Relaxed structures: I41/amd TiO2(112) on Pa-3 RuS2(100)

1 cell of TiO2(112) on 1 of RuS2(100), with [1-10] along [010]; the film is strained by +4.9% and +2.9% in the plane and −4.4% along its normal. The learned potential PET-MAD placed the film on the substrate, for up to three pairs of terminations. DFT then relaxed up to 6 Å on each side of the interface, with the rest of the substrate held and the rest of the film rigid, and the same atoms of each slab alone.

The interface (32 O, 16 Ru, 32 S and 16 Ti atoms), relaxed in r2SCAN+rVV10:
96
Lattice="5.6178 0 0 0 5.6178 0 0 0 53.76" pbc="T T F"
S 4.988 0.564 7.159
S 3.441 3.375 7.163
Ru 5.586 2.696 7.861
Ru 2.845 5.503 7.862
S 2.179 2.099 8.366
S 0.631 4.908 8.367
S 4.995 2.156 9.93
S 3.435 4.965 9.934
Ru 2.824 2.804 10.574
Ru 5.607 5.613 10.573
S 2.17 0.631 11.215
S 0.641 3.44 11.213
S 4.989 0.629 12.757
S 3.438 3.438 12.757
Ru 2.809 0 13.386
Ru 0 2.809 13.386
S 2.18 2.18 14.015
S 0.629 4.989 14.015
S 4.989 2.18 15.566
S 3.438 4.989 15.566
Ru 0 0 16.195
Ru 2.809 2.809 16.195
S 2.18 0.629 16.823
S 0.629 3.438 16.823
S 4.989 0.629 18.375
S 3.438 3.438 18.375
Ru 2.809 0 19.004
Ru 0 2.809 19.004
S 2.18 2.18 19.632
S 0.629 4.989 19.632
S 4.989 2.18 21.184
S 3.438 4.989 21.184
Ru 0 0 21.813
Ru 2.809 2.809 21.813
S 2.18 0.629 22.441
S 0.629 3.438 22.441
S 4.987 0.623 23.988
S 3.44 3.432 23.988
Ru 0.001 2.801 24.621
Ru 2.808 5.61 24.621
S 2.177 2.163 25.272
S 0.632 4.972 25.272
S 4.99 2.152 26.773
S 3.436 4.961 26.773
Ru 2.807 2.758 27.393
Ru 0.001 5.567 27.394
S 2.203 0.585 28.061
S 0.605 3.394 28.061
O 4.942 0.669 29.275
O 3.484 3.48 29.273
Ti 4.748 2.337 30.155
Ti 3.676 5.145 30.157
O 3.466 1.389 31.078
O 4.955 4.196 31.083
O 0.715 2.161 31.342
O 2.093 4.968 31.346
Ti 2.013 1.074 32.319
Ti 0.792 3.881 32.326
O 0.642 0.063 33.216
O 2.158 2.866 33.221
O 3.444 0.774 33.656
O 4.987 3.579 33.665
Ti 3.555 2.546 34.55
Ti 4.867 5.361 34.539
O 3.45 4.32 35.446
O 4.955 1.501 35.464
O 2.16 2.237 35.878
O 0.663 5.053 35.863
Ti 0.746 1.196 36.781
Ti 2.059 4.011 36.77
O 2.146 0.151 37.695
O 0.641 2.969 37.677
O 4.969 0.887 38.109
O 3.472 3.702 38.094
Ti 4.867 2.661 39.001
Ti 3.555 5.463 39.012
O 3.45 1.619 39.908
O 4.955 4.418 39.926
O 0.663 2.352 40.325
O 2.16 5.154 40.34
Ti 2.059 1.31 41.232
Ti 0.746 4.113 41.242
O 0.625 0.252 42.126
O 2.175 3.058 42.134
O 3.463 0.961 42.545
O 4.968 3.766 42.551
Ti 4.77 5.557 43.449
Ti 3.655 2.745 43.454
O 4.962 1.64 44.427
O 3.463 4.45 44.424
O 2.233 2.316 44.689
O 0.577 5.124 44.686
Ti 0.995 1.436 45.615
Ti 1.813 4.246 45.612
O 2 0.162 46.577
O 0.812 2.97 46.579

The strained slab of I41/amd TiO2(112) alone (32 O and 16 Ti atoms), relaxed in r2SCAN+rVV10:
48
Lattice="5.6178 0 0 0 5.6178 0 0 0 30.72" pbc="T T F"
O 4.778 0.784 6.663
O 3.644 3.595 6.66
Ti 4.64 2.322 7.619
Ti 3.778 5.13 7.621
O 3.41 1.475 8.58
O 5.003 4.282 8.586
O 0.671 2.15 8.8
O 2.129 4.957 8.802
Ti 1.977 1.031 9.79
Ti 0.822 3.838 9.797
O 0.652 0.023 10.699
O 2.143 2.827 10.703
O 3.439 0.726 11.115
O 4.986 3.531 11.125
Ti 3.551 2.483 12.018
Ti 4.864 5.299 12.007
O 4.951 1.439 12.932
O 3.446 4.257 12.914
O 2.156 2.174 13.346
O 0.659 4.99 13.331
Ti 0.743 1.133 14.249
Ti 2.055 3.948 14.238
O 0.637 2.907 15.145
O 2.142 0.088 15.163
O 4.965 0.824 15.577
O 3.468 3.64 15.562
Ti 4.864 2.598 16.469
Ti 3.551 5.4 16.48
O 3.446 1.556 17.376
O 4.951 4.356 17.393
O 0.659 2.289 17.793
O 2.156 5.092 17.807
Ti 2.055 1.248 18.7
Ti 0.743 4.05 18.71
O 0.622 0.19 19.593
O 2.172 2.996 19.602
O 3.459 0.898 20.013
O 4.965 3.703 20.019
Ti 3.652 2.682 20.921
Ti 4.767 5.495 20.917
O 4.958 1.578 21.895
O 3.459 4.388 21.892
O 2.229 2.253 22.157
O 0.574 5.062 22.154
Ti 0.992 1.374 23.083
Ti 1.81 4.184 23.08
O 1.997 0.1 24.045
O 0.808 2.907 24.047
